Relaxed structures from a DFT study of these cases:
- HfCl4 adsorbed on a full inhibitor layer of hexafluoroacetylacetone (enol) (bound by Hhfac → C5HO2F6* + ½ H2; 2.7 per nm²) on bare Cu(111)
- the reaction [C5HF6O2]* + HfCl4 → Cl* + [C5HF6O2]HfCl3* at a full inhibitor layer of hexafluoroacetylacetone (enol) (bound by Hhfac → C5HO2F6* + ½ H2; 2.7 per nm²) on bare Cu(111)
- the reaction HfCl4 → HfCl3* + Cl* at a full inhibitor layer of hexafluoroacetylacetone (enol) (bound by Hhfac → C5HO2F6* + ½ H2; 2.7 per nm²) on bare Cu(111)
- HfCl4 adsorbed on a full inhibitor layer of hexafluoroacetylacetone (enol) (bound by Hhfac → C5HO2F6* + ½ H2; 2.7 per nm²), less one molecule per cell, on bare Cu(111)
- the reaction HfCl4 → HfCl3* + Cl* at a full inhibitor layer of hexafluoroacetylacetone (enol) (bound by Hhfac → C5HO2F6* + ½ H2; 2.7 per nm²), less one molecule per cell, on bare Cu(111)

They can include metastable forms and reference structures, such as a clean host or a free molecule. Learned potentials proposed many of the starting structures, and made any amorphous part.

A slab (C20Cl4Cu108F24H4HfO8), relaxed in r2SCAN+rVV10 with the first 54 atoms held:
169
Lattice="13.0813 0 0 -6.5407 11.3288 0 0 0 30" pbc="T T F"
Cu 2.907 0 6
Cu 7.267 0 6
Cu 11.628 0 6
Cu 0.727 1.259 6
Cu 5.087 1.259 6
Cu 9.448 1.259 6
Cu -1.454 2.518 6
Cu 2.907 2.518 6
Cu 7.267 2.518 6
Cu 0.727 3.776 6
Cu 5.087 3.776 6
Cu 9.448 3.776 6
Cu -1.454 5.035 6
Cu 2.907 5.035 6
Cu 7.267 5.035 6
Cu -3.634 6.294 6
Cu 0.727 6.294 6
Cu 5.087 6.294 6
Cu -1.454 7.553 6
Cu 2.907 7.553 6
Cu 7.267 7.553 6
Cu -3.634 8.811 6
Cu 0.727 8.811 6
Cu 5.087 8.811 6
Cu -5.814 10.07 6
Cu -1.453 10.07 6
Cu 2.907 10.07 6
Cu 1.454 0 8.056
Cu 5.814 0 8.056
Cu 10.174 0 8.056
Cu -0.727 1.259 8.056
Cu 3.634 1.259 8.056
Cu 7.994 1.259 8.056
Cu 1.454 2.518 8.056
Cu 5.814 2.518 8.056
Cu 10.174 2.518 8.056
Cu -0.727 3.776 8.056
Cu 3.634 3.776 8.056
Cu 7.994 3.776 8.056
Cu -2.907 5.035 8.056
Cu 1.454 5.035 8.056
Cu 5.814 5.035 8.056
Cu -0.727 6.294 8.056
Cu 3.634 6.294 8.056
Cu 7.994 6.294 8.056
Cu -2.907 7.553 8.056
Cu 1.454 7.553 8.056
Cu 5.814 7.553 8.056
Cu -5.087 8.811 8.056
Cu -0.727 8.811 8.056
Cu 3.634 8.811 8.056
Cu -2.907 10.07 8.056
Cu 1.454 10.07 8.056
Cu 5.814 10.07 8.056
Cu 2.175 1.242 10.076
Cu 6.523 1.244 10.138
Cu 10.901 1.26 10.095
Cu -0.014 2.504 10.097
Cu 4.366 2.504 10.131
Cu 8.705 2.515 10.113
Cu 2.181 3.775 10.092
Cu 6.521 3.763 10.12
Cu 10.901 3.762 10.098
Cu -0.022 5.027 10.099
Cu 8.724 5.018 10.126
Cu -2.199 6.264 10.124
Cu 2.182 6.266 10.107
Cu 6.529 6.28 10.098
Cu 4.357 7.536 10.094
Cu 8.714 7.524 10.106
Cu 0 7.553 10.097
Cu -2.186 8.802 10.09
Cu 2.161 8.803 10.097
Cu 6.538 8.793 10.093
Cu -4.372 10.054 10.078
Cu -0.008 10.058 10.105
Cu 4.352 10.066 10.067
Cu -2.182 11.315 10.109
Cu 2.163 11.317 10.087
Cu 6.533 11.313 10.083
Cu 4.36 5.021 10.152
Cu 0.716 1.226 12.118
Cu 9.457 1.207 12.102
Cu 2.844 2.467 12.082
Cu 9.443 3.732 12.137
Cu 0.726 3.756 12.092
Cu 7.281 5.031 12.087
Cu 0.713 6.287 12.12
Cu -1.458 7.535 12.101
Cu 2.896 7.559 12.11
Cu 7.26 7.593 12.127
Cu -3.645 8.827 12.113
Cu 5.07 8.85 12.09
Cu -1.488 10.013 12.132
Cu 2.937 10.057 12.101
Cu 7.255 10.066 12.132
Cu -3.688 11.294 12.109
Cu 0.775 11.326 12.135
Cu 5.092 11.307 12.12
Cu 5.043 1.196 12.172
Cu 7.296 2.478 12.169
Cu 11.653 2.456 12.158
Cu 5.056 3.761 12.184
Cu -1.422 5.041 12.175
Cu 2.846 5.064 12.191
Cu -3.637 6.331 12.191
Cu 5.055 6.349 12.151
Cu 0.748 8.755 12.161
O 0.13 10.034 13.729
O 6.319 3.371 13.844
O 3.649 4.248 13.915
O 6.274 6.505 13.855
Cl 10.893 3.718 13.984
O 4.741 0.778 14.134
O 9.02 6.154 14.13
C 6.41 7.053 14.998
F 4.043 7.225 15.044
C 0.031 9.984 15.01
F 11.599 0.623 15.114
C 6.121 3.329 15.098
C 4.656 0.154 15.211
C 3.826 4.185 15.157
C 8.804 6.668 15.246
F 1.133 7.901 15.192
F 5.19 9.058 15.175
F 7.788 1.667 15.318
F 0.065 2.14 15.273
F 1.644 5.091 15.329
F 2.551 1.212 15.394
F 2.321 9.702 15.429
F -1.933 6.943 15.461
C 5.165 7.76 15.548
C 7.58 7.136 15.741
C 1.113 9.148 15.686
C 4.991 3.735 15.793
C -0.956 10.577 15.761
C 7.315 2.789 15.885
F 8.313 3.689 15.891
C 3.39 0.409 16.046
C -0.726 1.335 15.97
C 2.647 4.608 16.061
C -3.042 6.746 16.162
F -3.789 10.579 16.292
F 0.043 0.464 16.645
H 7.545 7.591 16.72
F 2.195 3.561 16.766
F -2.908 5.517 16.796
H -1.046 10.317 16.807
H 4.993 3.67 16.872
F 3.039 5.543 16.937
F 5.091 7.72 16.878
C 11.479 2.104 16.971
F 0.969 9.078 17.006
H 10.123 0.45 17.139
F -3.13 7.671 17.107
F 3.687 0.968 17.23
F 7.01 2.512 17.158
O -1.182 3.248 17.307
C 10.375 1.44 17.489
Cl -0.055 6.1 18.041
F 8.066 0.247 18.458
C 9.644 2.033 18.512
Hf -1.636 4.595 18.896
O 9.821 3.196 18.967
C 8.592 1.192 19.253
F 7.609 1.939 19.738
Cl -3.074 6.096 19.965
F 9.199 0.574 20.278
Cl -0.458 3.53 20.565

A slab (C20Cl4Cu108F24H4HfO8), relaxed in r2SCAN+rVV10 with the first 54 atoms held:
169
Lattice="13.0813 0 0 -6.5407 11.3288 0 0 0 30" pbc="T T F"
Cu 2.907 0 6
Cu 7.267 0 6
Cu 11.628 0 6
Cu 0.727 1.259 6
Cu 5.087 1.259 6
Cu 9.448 1.259 6
Cu -1.454 2.518 6
Cu 2.907 2.518 6
Cu 7.267 2.518 6
Cu 0.727 3.776 6
Cu 5.087 3.776 6
Cu 9.448 3.776 6
Cu -1.454 5.035 6
Cu 2.907 5.035 6
Cu 7.267 5.035 6
Cu -3.634 6.294 6
Cu 0.727 6.294 6
Cu 5.087 6.294 6
Cu -1.454 7.553 6
Cu 2.907 7.553 6
Cu 7.267 7.553 6
Cu -3.634 8.811 6
Cu 0.727 8.811 6
Cu 5.087 8.811 6
Cu -5.814 10.07 6
Cu -1.453 10.07 6
Cu 2.907 10.07 6
Cu 1.454 0 8.056
Cu 5.814 0 8.056
Cu 10.174 0 8.056
Cu -0.727 1.259 8.056
Cu 3.634 1.259 8.056
Cu 7.994 1.259 8.056
Cu 1.454 2.518 8.056
Cu 5.814 2.518 8.056
Cu 10.174 2.518 8.056
Cu -0.727 3.776 8.056
Cu 3.634 3.776 8.056
Cu 7.994 3.776 8.056
Cu -2.907 5.035 8.056
Cu 1.454 5.035 8.056
Cu 5.814 5.035 8.056
Cu -0.727 6.294 8.056
Cu 3.634 6.294 8.056
Cu 7.994 6.294 8.056
Cu -2.907 7.553 8.056
Cu 1.454 7.553 8.056
Cu 5.814 7.553 8.056
Cu -5.087 8.811 8.056
Cu -0.727 8.811 8.056
Cu 3.634 8.811 8.056
Cu -2.907 10.07 8.056
Cu 1.454 10.07 8.056
Cu 5.814 10.07 8.056
Cu 2.182 1.23 10.113
Cu 6.542 1.237 10.107
Cu 10.894 1.241 10.091
Cu -0.001 2.505 10.083
Cu 4.351 2.518 10.086
Cu 8.712 2.51 10.127
Cu 2.166 3.768 10.079
Cu 6.528 3.768 10.093
Cu 10.87 3.762 10.108
Cu -0.012 5.016 10.079
Cu 4.353 5.019 10.097
Cu 8.709 5.008 10.113
Cu -2.185 6.288 10.1
Cu 2.18 6.3 10.105
Cu 6.535 6.279 10.092
Cu -0.01 7.541 10.101
Cu 4.333 7.548 10.1
Cu -4.361 7.56 10.113
Cu -2.184 8.791 10.113
Cu 2.163 8.798 10.137
Cu 6.538 8.797 10.079
Cu -4.356 10.057 10.105
Cu -0.007 10.054 10.146
Cu 4.347 10.062 10.099
Cu -2.195 11.306 10.082
Cu 2.167 11.314 10.104
Cu 6.527 11.32 10.106
Cu 0.72 1.26 12.138
Cu 5.04 1.264 12.057
Cu 9.451 1.289 12.098
Cu -1.421 2.516 12.092
Cu 2.874 2.521 12.116
Cu 7.256 2.485 12.107
Cu 0.722 3.756 12.132
Cu 5.021 3.775 12.134
Cu -1.445 5.006 12.109
Cu 2.888 5.01 12.121
Cu 7.26 5.071 12.123
Cu 0.734 6.214 12.088
Cu 5.073 6.288 12.101
Cu 9.44 6.279 12.114
Cu 7.251 7.538 12.138
Cu 5.115 8.775 12.094
Cu 2.898 10.02 12.111
Cu 7.245 10.046 12.103
Cu -1.459 10.074 12.117
Cu 5.138 11.312 12.144
Cu 2.856 0.033 12.181
Cu 9.457 3.789 12.225
Cu -1.469 7.483 12.152
Cu 2.907 7.503 12.212
Cu -3.67 8.758 12.179
Cu 0.714 8.761 12.168
Cu 0.721 11.319 12.181
O 10.155 0.009 13.664
O 6.434 3.636 13.701
O -0.156 8.009 13.943
Cl -2.858 10.074 13.978
O 2.826 8.245 14.139
O 7.229 0.057 14.17
O 9.279 3.482 14.227
C 10.132 0.063 14.949
C 6.417 3.67 14.983
F -1.934 6.254 14.998
F 12.139 1.245 15.079
F 4.203 2.859 15.091
C 0.084 7.497 15.078
F 0.781 3.43 15.174
F 4.491 5.001 15.162
F 5.726 10.413 15.212
C 7.689 0.09 15.328
Cl 8.119 7.39 15.345
C 2.537 7.784 15.269
O 1.816 0.969 15.357
C 8.84 3.569 15.386
C 11.526 0.15 15.563
C 5.014 3.827 15.56
C 1.291 7.359 15.748
F 4.877 7.669 15.665
C 9.026 0.095 15.765
C 7.5 3.625 15.826
C -1.171 6.989 15.808
F 5.504 0.689 16.043
F -1.961 3.618 16.029
F -1.944 8.067 16.2
C 1.97 1.685 16.321
C 1.318 3.099 16.346
C 3.701 7.758 16.283
C 6.623 0.075 16.438
C 9.888 3.649 16.513
F 2.203 4.059 16.679
H 1.265 6.933 16.739
F -0.232 10.127 16.733
H 9.199 0.138 16.829
F 11.522 0.237 16.893
H 7.323 3.679 16.891
F 4.987 3.783 16.893
F -0.909 6.287 16.9
F 3.695 8.909 16.993
F 9.731 4.788 17.213
F 3.603 6.752 17.163
O -3.588 10.361 17.231
F 0.353 3.114 17.283
Hf -4.355 8.56 17.281
F 9.746 2.632 17.386
F 7.038 0.664 17.569
C 2.672 1.376 17.551
C 3.092 0.147 17.911
Cl 6.7 9.051 18.233
H 2.839 2.181 18.253
Cl -3.365 7.301 18.935
F -1.631 10.603 19.134
C -2.793 11.255 19.268
F 3.978 1.063 19.925
F -3.598 10.487 20.028

A slab (C20Cl4Cu108F24H4HfO8), relaxed in r2SCAN+rVV10 with the first 54 atoms held:
169
Lattice="13.0813 0 0 -6.5407 11.3288 0 0 0 30" pbc="T T F"
Cu 2.907 0 6
Cu 7.267 0 6
Cu 11.628 0 6
Cu 0.727 1.259 6
Cu 5.087 1.259 6
Cu 9.448 1.259 6
Cu -1.454 2.518 6
Cu 2.907 2.518 6
Cu 7.267 2.518 6
Cu 0.727 3.776 6
Cu 5.087 3.776 6
Cu 9.448 3.776 6
Cu -1.454 5.035 6
Cu 2.907 5.035 6
Cu 7.267 5.035 6
Cu -3.634 6.294 6
Cu 0.727 6.294 6
Cu 5.087 6.294 6
Cu -1.454 7.553 6
Cu 2.907 7.553 6
Cu 7.267 7.553 6
Cu -3.634 8.811 6
Cu 0.727 8.811 6
Cu 5.087 8.811 6
Cu -5.814 10.07 6
Cu -1.453 10.07 6
Cu 2.907 10.07 6
Cu 1.454 0 8.056
Cu 5.814 0 8.056
Cu 10.174 0 8.056
Cu -0.727 1.259 8.056
Cu 3.634 1.259 8.056
Cu 7.994 1.259 8.056
Cu 1.454 2.518 8.056
Cu 5.814 2.518 8.056
Cu 10.174 2.518 8.056
Cu -0.727 3.776 8.056
Cu 3.634 3.776 8.056
Cu 7.994 3.776 8.056
Cu -2.907 5.035 8.056
Cu 1.454 5.035 8.056
Cu 5.814 5.035 8.056
Cu -0.727 6.294 8.056
Cu 3.634 6.294 8.056
Cu 7.994 6.294 8.056
Cu -2.907 7.553 8.056
Cu 1.454 7.553 8.056
Cu 5.814 7.553 8.056
Cu -5.087 8.811 8.056
Cu -0.727 8.811 8.056
Cu 3.634 8.811 8.056
Cu -2.907 10.07 8.056
Cu 1.454 10.07 8.056
Cu 5.814 10.07 8.056
Cu 2.189 1.241 10.127
Cu 6.545 1.242 10.133
Cu 10.893 1.239 10.101
Cu -0.008 2.502 10.078
Cu 4.348 2.509 10.097
Cu 8.703 2.496 10.117
Cu 2.175 3.757 10.091
Cu 6.531 3.753 10.108
Cu 10.888 3.759 10.077
Cu -0.015 5.014 10.071
Cu 4.361 5.016 10.094
Cu 8.71 5.024 10.073
Cu -2.184 6.29 10.108
Cu 2.178 6.301 10.082
Cu 6.532 6.287 10.08
Cu 4.343 7.546 10.098
Cu -4.362 7.558 10.119
Cu -0.015 7.551 10.109
Cu -2.188 8.793 10.12
Cu 2.166 8.809 10.129
Cu 6.542 8.796 10.083
Cu -4.358 10.059 10.101
Cu 4.35 10.065 10.104
Cu -2.188 11.316 10.099
Cu 2.169 11.315 10.112
Cu 6.528 11.318 10.106
Cu -0.011 10.045 10.153
Cu 5.078 1.249 12.086
Cu 0.705 1.264 12.125
Cu 9.451 1.299 12.122
Cu -1.446 2.523 12.108
Cu 0.707 3.751 12.122
Cu 5.083 3.805 12.127
Cu 9.457 3.793 12.103
Cu -1.462 4.985 12.111
Cu 2.889 5.033 12.083
Cu 7.265 5.058 12.1
Cu 0.724 6.204 12.053
Cu 5.093 6.284 12.122
Cu 9.417 6.259 12.121
Cu 7.245 7.529 12.144
Cu 5.113 8.778 12.102
Cu 2.935 10.037 12.123
Cu -1.471 10.067 12.136
Cu 7.234 10.051 12.109
Cu 2.846 0.03 12.166
Cu 2.861 2.526 12.166
Cu 7.273 2.55 12.18
Cu -1.484 7.471 12.168
Cu 2.939 7.509 12.161
Cu -3.689 8.747 12.18
Cu 0.716 8.739 12.187
Cu 0.729 11.311 12.163
Cu 5.133 11.32 12.171
O 10.085 0.073 13.745
O 4.4 2.811 13.833
O 2.051 8.274 13.916
O -0.706 7.776 14.012
Cl -2.961 10.09 13.977
O 0.657 10.964 14.109
O 7.239 2.604 14.161
F 2.371 4.348 14.913
F -1.957 5.423 14.873
C 9.974 0.277 15.007
C 4.535 3.369 14.977
C 1.992 7.695 15.047
F 11.739 1.838 15.115
C 6.98 3.334 15.141
F 4.105 6.619 15.117
C -0.391 7.172 15.069
C 1.008 11.235 15.276
F 9.331 3.288 15.493
Cl 7.261 8.294 15.457
F 5.691 11.088 15.463
C 5.713 3.724 15.608
C 11.29 0.695 15.671
C 3.2 3.604 15.679
C -1.534 6.383 15.724
C 0.874 7.151 15.664
C 3.352 7.557 15.739
F 4.026 8.712 15.661
C 8.83 0.191 15.775
F 5.349 0.616 15.801
F 8.312 5.167 15.823
F 2.595 2.419 15.868
C 8.197 3.834 15.943
F -2.574 7.19 15.97
C -0.162 11.235 16.28
H 5.658 4.27 16.541
F -0.601 9.977 16.485
H 0.994 6.658 16.616
H 8.925 0.401 16.83
F 3.312 4.217 16.858
F -1.184 5.781 16.861
F 11.178 0.893 16.983
F 3.253 7.206 17.02
F 8.085 3.537 17.246
F 6.703 0.421 17.476
Hf 7.312 8.541 17.761
F 0.858 1.92 17.894
O -5.351 10.625 17.94
F -1.12 8.018 18.444
O -3.792 8.579 18.432
C -4.428 11.313 18.455
Cl 7.211 6.364 18.607
Cl 5.251 9.189 18.649
C 1.745 1.442 18.755
F 2.825 2.232 18.764
C -2.956 9.463 18.808
C -3.185 10.826 18.86
H 4.11 0.167 19.24
C -1.634 8.882 19.321
F -0.729 9.836 19.558
F 1.199 1.48 19.985
F -1.861 8.225 20.466

A slab (C20Cu108F24H4O8), relaxed in r2SCAN+rVV10 with the first 54 atoms held:
164
Lattice="13.0813 0 0 -6.5407 11.3288 0 0 0 25" pbc="T T F"
Cu 2.907 0 6
Cu 7.267 0 6
Cu 11.628 0 6
Cu 0.727 1.259 6
Cu 5.087 1.259 6
Cu 9.448 1.259 6
Cu -1.454 2.518 6
Cu 2.907 2.518 6
Cu 7.267 2.518 6
Cu 0.727 3.776 6
Cu 5.087 3.776 6
Cu 9.448 3.776 6
Cu -1.454 5.035 6
Cu 2.907 5.035 6
Cu 7.267 5.035 6
Cu -3.634 6.294 6
Cu 0.727 6.294 6
Cu 5.087 6.294 6
Cu -1.454 7.553 6
Cu 2.907 7.553 6
Cu 7.267 7.553 6
Cu -3.634 8.811 6
Cu 0.727 8.811 6
Cu 5.087 8.811 6
Cu -5.814 10.07 6
Cu -1.453 10.07 6
Cu 2.907 10.07 6
Cu 1.454 0 8.056
Cu 5.814 0 8.056
Cu 10.174 0 8.056
Cu -0.727 1.259 8.056
Cu 3.634 1.259 8.056
Cu 7.994 1.259 8.056
Cu 1.454 2.518 8.056
Cu 5.814 2.518 8.056
Cu 10.174 2.518 8.056
Cu -0.727 3.776 8.056
Cu 3.634 3.776 8.056
Cu 7.994 3.776 8.056
Cu -2.907 5.035 8.056
Cu 1.454 5.035 8.056
Cu 5.814 5.035 8.056
Cu -0.727 6.294 8.056
Cu 3.634 6.294 8.056
Cu 7.994 6.294 8.056
Cu -2.907 7.553 8.056
Cu 1.454 7.553 8.056
Cu 5.814 7.553 8.056
Cu -5.087 8.811 8.056
Cu -0.727 8.811 8.056
Cu 3.634 8.811 8.056
Cu -2.907 10.07 8.056
Cu 1.454 10.07 8.056
Cu 5.814 10.07 8.056
Cu 2.183 1.239 10.099
Cu 6.552 1.247 10.125
Cu 10.892 1.236 10.091
Cu -0.003 2.504 10.07
Cu 4.349 2.51 10.105
Cu 8.698 2.499 10.112
Cu 2.18 3.759 10.096
Cu 6.522 3.751 10.123
Cu 10.891 3.757 10.067
Cu -0.002 5.033 10.086
Cu 4.362 5.014 10.102
Cu 8.705 5.031 10.069
Cu -2.19 6.282 10.091
Cu 2.174 6.303 10.123
Cu 6.53 6.291 10.077
Cu -0.013 7.543 10.093
Cu 4.331 7.542 10.111
Cu -4.363 7.569 10.133
Cu -2.203 8.786 10.126
Cu 2.171 8.798 10.14
Cu 6.532 8.794 10.077
Cu -4.348 10.054 10.135
Cu 0 10.054 10.104
Cu 4.346 10.059 10.109
Cu -2.198 11.318 10.09
Cu 2.172 11.31 10.11
Cu 6.525 11.308 10.099
Cu 5.084 1.228 12.073
Cu 0.692 1.254 12.08
Cu 9.438 1.298 12.102
Cu -1.448 2.53 12.088
Cu 2.858 2.521 12.135
Cu 0.706 3.752 12.102
Cu 9.452 3.792 12.077
Cu -1.481 4.995 12.086
Cu 2.888 5.032 12.106
Cu 7.255 5.063 12.083
Cu 0.721 6.225 12.123
Cu 5.088 6.286 12.114
Cu 9.422 6.27 12.112
Cu -1.503 7.503 12.128
Cu 7.252 7.537 12.134
Cu 0.694 8.785 12.13
Cu 5.118 8.776 12.107
Cu -1.477 10.048 12.077
Cu 2.907 10.02 12.14
Cu 7.249 10.032 12.105
Cu 7.26 2.545 12.211
Cu 5.06 3.768 12.172
Cu -3.655 11.29 12.158
Cu 0.703 11.31 12.154
Cu 5.143 11.306 12.156
Cu 2.924 7.535 12.255
Cu -3.658 8.788 12.326
O 10.224 0.137 13.665
O 0.135 7.401 13.761
O 2.801 0.794 13.952
O 4.61 3.264 14.077
O 0.907 10.92 14.089
O 7.431 2.573 14.206
O 2.826 8.444 14.278
O -3.259 9.062 14.334
C 10.15 0.393 14.926
F 2.817 4.998 14.89
F 8.775 5.311 14.888
C 4.985 4.008 15.02
F -0.193 4.762 14.974
F -1.874 6.116 14.981
C 0.307 7.048 14.983
C 2.441 0.57 15.141
F 11.907 1.954 15.083
F 1.488 2.732 15.093
F 9.758 3.401 15.146
C 7.369 3.474 15.08
C 7.733 0.09 15.199
F 4.512 6.3 15.238
F 5.899 11.197 15.211
C 2.434 8.191 15.435
F 5.46 0.688 15.472
C 8.692 4.116 15.513
C 3.999 5.075 15.513
C -0.638 5.944 15.46
C -3.585 9.482 15.468
C 11.492 0.759 15.553
C 6.241 4.091 15.609
C 9.007 0.43 15.685
C 1.286 7.486 15.841
C 2.021 1.827 15.915
C -4.075 10.727 15.874
C 6.533 0.259 16.146
F 4.463 9.196 16.201
H 6.385 4.821 16.394
F -4.003 7.331 16.384
F 3.098 2.383 16.506
C -3.355 8.474 16.616
C 3.331 8.635 16.622
H 9.093 0.737 16.716
F -2.041 8.202 16.71
F -0.323 10.405 16.702
F 8.769 4.334 16.83
F 3.788 5.01 16.828
F -0.702 5.828 16.785
F 11.439 0.831 16.881
F 1.13 1.572 16.883
H 1.211 7.201 16.881
H -4.374 10.812 16.906
F 6.775 1.127 17.139
F 3.648 7.607 17.421
F 2.676 9.523 17.398
F -3.751 8.921 17.817

A slab (C15Cl4Cu108F18H3HfO6), relaxed in r2SCAN+rVV10 with the first 54 atoms held:
155
Lattice="13.0813 0 0 -6.5407 11.3288 0 0 0 25" pbc="T T F"
Cu 2.907 0 6
Cu 7.267 0 6
Cu 11.628 0 6
Cu 0.727 1.259 6
Cu 5.087 1.259 6
Cu 9.448 1.259 6
Cu -1.454 2.518 6
Cu 2.907 2.518 6
Cu 7.267 2.518 6
Cu 0.727 3.776 6
Cu 5.087 3.776 6
Cu 9.448 3.776 6
Cu -1.454 5.035 6
Cu 2.907 5.035 6
Cu 7.267 5.035 6
Cu -3.634 6.294 6
Cu 0.727 6.294 6
Cu 5.087 6.294 6
Cu -1.454 7.553 6
Cu 2.907 7.553 6
Cu 7.267 7.553 6
Cu -3.634 8.811 6
Cu 0.727 8.811 6
Cu 5.087 8.811 6
Cu -5.814 10.07 6
Cu -1.453 10.07 6
Cu 2.907 10.07 6
Cu 1.454 0 8.056
Cu 5.814 0 8.056
Cu 10.174 0 8.056
Cu -0.727 1.259 8.056
Cu 3.634 1.259 8.056
Cu 7.994 1.259 8.056
Cu 1.454 2.518 8.056
Cu 5.814 2.518 8.056
Cu 10.174 2.518 8.056
Cu -0.727 3.776 8.056
Cu 3.634 3.776 8.056
Cu 7.994 3.776 8.056
Cu -2.907 5.035 8.056
Cu 1.454 5.035 8.056
Cu 5.814 5.035 8.056
Cu -0.727 6.294 8.056
Cu 3.634 6.294 8.056
Cu 7.994 6.294 8.056
Cu -2.907 7.553 8.056
Cu 1.454 7.553 8.056
Cu 5.814 7.553 8.056
Cu -5.087 8.811 8.056
Cu -0.727 8.811 8.056
Cu 3.634 8.811 8.056
Cu -2.907 10.07 8.056
Cu 1.454 10.07 8.056
Cu 5.814 10.07 8.056
Cu 2.166 1.248 10.124
Cu 10.895 1.237 10.107
Cu 6.517 1.257 10.099
Cu 0 2.493 10.105
Cu 4.352 2.496 10.095
Cu 8.71 2.497 10.058
Cu -2.169 3.779 10.072
Cu 2.175 3.756 10.092
Cu 6.547 3.784 10.106
Cu -0.027 5.037 10.119
Cu 4.355 5.028 10.07
Cu 8.693 5.036 10.071
Cu -2.177 6.278 10.12
Cu 2.167 6.292 10.085
Cu 6.545 6.275 10.104
Cu -0.006 7.547 10.106
Cu 4.349 7.547 10.112
Cu 8.721 7.536 10.08
Cu -2.181 8.802 10.094
Cu 2.179 8.809 10.146
Cu 6.534 8.808 10.094
Cu -4.377 10.062 10.118
Cu -0.01 10.056 10.096
Cu 4.353 10.061 10.122
Cu -2.187 11.32 10.125
Cu 2.184 11.304 10.113
Cu 6.541 11.323 10.141
Cu 9.425 3.77 12.017
Cu 7.252 0.031 12.092
Cu 11.587 0.043 12.144
Cu 9.427 1.291 12.121
Cu 7.268 2.511 12.107
Cu 11.595 2.516 12.09
Cu 2.896 2.557 12.131
Cu 0.728 3.777 12.085
Cu 5.093 3.788 12.08
Cu 2.926 5.005 12.086
Cu 0.703 6.248 12.11
Cu 5.084 6.264 12.103
Cu -1.508 7.501 12.132
Cu 7.285 7.521 12.095
Cu 5.078 8.735 12.125
Cu -3.653 8.764 12.113
Cu 0.75 8.841 12.113
Cu -1.484 10.087 12.146
Cu -3.656 11.268 12.134
Cu 0.728 1.279 12.213
Cu 5.116 1.268 12.183
Cu 7.274 5.017 12.238
Cu 9.438 6.253 12.152
Cu 2.943 7.521 12.159
Cu -5.787 10.035 12.161
Cu 2.903 10.087 12.224
Cu -1.492 4.996 12.254
O -0.636 8.732 13.687
O 5.747 10.036 13.692
O 3.623 1.487 13.778
O 1.584 7.039 13.805
O 0.619 1.47 14.202
O 2.764 10.272 14.227
Cl -1.134 4.657 14.582
Hf 9.454 4.777 14.605
Cl 7.038 5.224 14.584
C 3.528 1.818 15.011
F 5.91 1.824 15.01
F 7.388 8.244 15.014
C -0.617 8.536 14.955
C 5.675 9.845 14.966
Cl 9.118 2.518 15.101
C 1.345 7.095 15.052
F -2.924 8.807 15.234
C 1.063 1.748 15.333
F -5.121 10.308 15.343
C 3.259 10.264 15.369
F -1.696 10.578 15.373
F 2.354 5.031 15.537
C 6.998 9.4 15.586
C 4.839 2.172 15.731
F 3.595 6.804 15.686
C 0.283 7.757 15.66
C -1.741 9.267 15.674
C 2.384 1.948 15.766
C 4.58 9.988 15.779
F 4.89 3.502 15.931
C 2.357 6.327 15.901
F 11.858 1.743 16.004
F 1.076 10.882 16.106
C 0.018 1.835 16.468
Cl -3.433 6.058 16.546
C 2.288 10.542 16.539
H 0.178 7.697 16.732
H 2.515 2.218 16.805
H 4.744 9.886 16.843
F 4.932 1.584 16.93
F 6.935 9.206 16.9
F -1.701 9.14 16.998
F 0.132 2.983 17.155
F 2.106 6.39 17.209
F 9.288 0.192 17.328
F 0.206 0.823 17.342
F 2.165 9.438 17.308
